Relaxed structures: Fm-3m TbAs(100) on Fm-3m Ni(111)

3 cells of TbAs(100) on 10 of Ni(111), with [011] along [1-21]; the film is strained by +3.2% and −0.7% in the plane and −0.1% along its normal. The learned potential PET-MAD placed the film on the substrate, for up to three pairs of terminations. DFT then relaxed up to 6 Å on each side of the interface, with the rest of the substrate held and the rest of the film rigid, and the same atoms of each slab alone.

The interface (12 As, 60 Ni and 12 Tb atoms), relaxed in r2SCAN+rVV10:
84
Lattice="0 4.2486 0 -12.2647 0 0 0 0 34.56" pbc="T T F"
Ni -11.038 0.708 6.811
Ni -8.585 0.708 6.811
Ni -6.132 0.708 6.811
Ni -3.679 0.708 6.811
Ni -1.226 0.708 6.811
Ni -9.812 2.832 6.811
Ni -7.359 2.832 6.811
Ni -4.906 2.832 6.811
Ni -2.453 2.832 6.811
Ni 0 2.832 6.811
Ni -9.812 1.416 8.814
Ni -7.359 1.416 8.814
Ni -4.906 1.416 8.814
Ni -2.453 1.416 8.814
Ni 0 1.416 8.814
Ni -11.038 3.541 8.814
Ni -8.585 3.541 8.814
Ni -6.132 3.541 8.814
Ni -3.679 3.541 8.814
Ni -1.226 3.541 8.814
Ni -9.812 0 10.817
Ni -7.359 0 10.817
Ni -4.906 0 10.817
Ni -2.453 0 10.817
Ni 0 0 10.817
Ni -11.038 2.124 10.817
Ni -8.585 2.124 10.817
Ni -6.132 2.124 10.817
Ni -3.679 2.124 10.817
Ni -1.226 2.124 10.817
Ni -11.039 0.704 12.812
Ni -8.583 0.705 12.81
Ni -6.135 0.706 12.81
Ni -3.679 0.704 12.812
Ni -1.226 0.711 12.809
Ni -9.812 2.836 12.822
Ni -7.359 2.835 12.813
Ni -4.907 2.837 12.821
Ni -2.452 2.84 12.813
Ni -0.001 2.84 12.813
Ni -9.809 1.401 14.777
Ni -7.359 1.424 14.789
Ni -4.91 1.403 14.777
Ni -2.448 1.428 14.781
Ni -0.005 1.428 14.782
Ni -11.046 3.55 14.843
Ni -8.593 3.525 14.829
Ni -6.125 3.525 14.828
Ni -1.227 3.538 14.818
Ni -3.673 3.552 14.842
Ni -11.019 2.103 16.734
Ni -3.697 2.107 16.727
Ni -7.358 4.244 16.719
Ni -2.44 0.044 16.811
Ni -0.015 0.042 16.805
Ni -8.595 2.094 16.835
Ni -6.124 2.099 16.839
Ni -1.227 2.177 16.844
Ni -9.811 4.231 16.869
Ni -4.908 4.238 16.869
As -1.252 0.978 18.914
As -9.425 1.087 18.955
As -5.347 1.079 18.96
Tb -11.468 3.155 19.178
Tb -7.385 3.196 19.181
Tb -3.303 3.152 19.178
Tb -1.252 1.041 21.954
Tb -9.427 1.055 21.958
Tb -5.343 1.054 21.958
As -11.474 3.174 21.997
As -7.385 3.174 22.002
As -3.295 3.173 21.997
As -9.43 1.05 24.844
As -5.342 1.05 24.844
As -1.253 1.05 24.844
Tb -11.471 3.175 24.874
Tb -7.382 3.175 24.874
Tb -3.294 3.175 24.874
Tb -9.43 1.052 27.654
Tb -5.341 1.052 27.654
Tb -1.253 1.052 27.654
As -11.472 3.175 27.794
As -7.383 3.175 27.794
As -3.295 3.175 27.794

The strained slab of Fm-3m TbAs(100) alone (12 As and 12 Tb atoms), relaxed in r2SCAN+rVV10:
24
Lattice="0 4.2486 0 -12.2647 0 0 0 0 22.4" pbc="T T F"
As -9.428 1.052 6.819
As -5.34 1.052 6.819
As -1.251 1.052 6.819
Tb -11.474 3.178 6.963
Tb -7.386 3.178 6.963
Tb -3.297 3.178 6.963
Tb -9.428 1.051 9.736
Tb -5.34 1.051 9.736
Tb -1.251 1.051 9.736
As -11.473 3.176 9.777
As -7.385 3.176 9.777
As -3.297 3.176 9.777
As -9.428 1.049 12.63
As -5.34 1.049 12.63
As -1.251 1.049 12.63
Tb -11.469 3.174 12.661
Tb -7.38 3.174 12.661
Tb -3.292 3.174 12.661
Tb -9.428 1.051 15.441
Tb -5.339 1.051 15.441
Tb -1.251 1.051 15.441
As -11.47 3.174 15.581
As -7.381 3.174 15.581
As -3.293 3.174 15.581
